Relaxed structures: ZrTi3Ge2

In ZrTi3Ge2, every Ti atom was replaced by Mo, Ta or W. Each began in the structure of ZrTi3Ge2, and the atoms and the lattice relaxed within its symmetry.

ZrMo3Ge2 (I4mm), unstable to distortion according to a learned potential, relaxed in PBEsol:
{"group": "I4mm", "cell": {"a": 3.821, "c": 13.566}, "sites": [["Ge", "2a", 0, 0, 0.1785], ["Ge", "2a", 0, 0, 0.4555], ["Mo", "2a", 0, 0, 0.6592], ["Mo", "4b", 0, 0.5, 0.3148], ["Zr", "2a", 0, 0, 0.9855]]}

ZrTa3Ge2 (I4mm), relaxed in PBEsol:
{"group": "I4mm", "cell": {"a": 3.814, "c": 14.437}, "sites": [["Ge", "2a", 0, 0, 0.1806], ["Ge", "2a", 0, 0, 0.4549], ["Ta", "2a", 0, 0, 0.645], ["Ta", "4b", 0, 0.5, 0.3166], ["Zr", "2a", 0, 0, 0.9946]]}

ZrW3Ge2 (I4mm), unstable to distortion according to a learned potential, relaxed in PBEsol:
{"group": "I4mm", "cell": {"a": 3.883, "c": 13.386}, "sites": [["Ge", "2a", 0, 0, 0.1769], ["Ge", "2a", 0, 0, 0.4561], ["W", "2a", 0, 0, 0.665], ["W", "4b", 0, 0.5, 0.3141], ["Zr", "2a", 0, 0, 0.9821]]}

ZrMo3Ge2 (I4mm), held on the lattice of ZrTi3Ge2, relaxed in r2SCAN:
{"group": "I4mm", "cell": {"a": 3.751, "c": 14.669}, "sites": [["Ge", "2a", 0, 0, 0.1809], ["Ge", "2a", 0, 0, 0.4531], ["Mo", "2a", 0, 0, 0.6477], ["Mo", "4b", 0, 0.5, 0.3155], ["Zr", "2a", 0, 0, 0.9957]]}

ZrMo3Ge2 (I4mm), held on the lattice of ZrTi3Ge2, relaxed in PBEsol:
{"group": "I4mm", "cell": {"a": 3.706, "c": 14.602}, "sites": [["Ge", "2a", 0, 0, 0.1812], ["Ge", "2a", 0, 0, 0.4537], ["Mo", "2a", 0, 0, 0.6448], ["Mo", "4b", 0, 0.5, 0.3159], ["Zr", "2a", 0, 0, 0.9969]]}
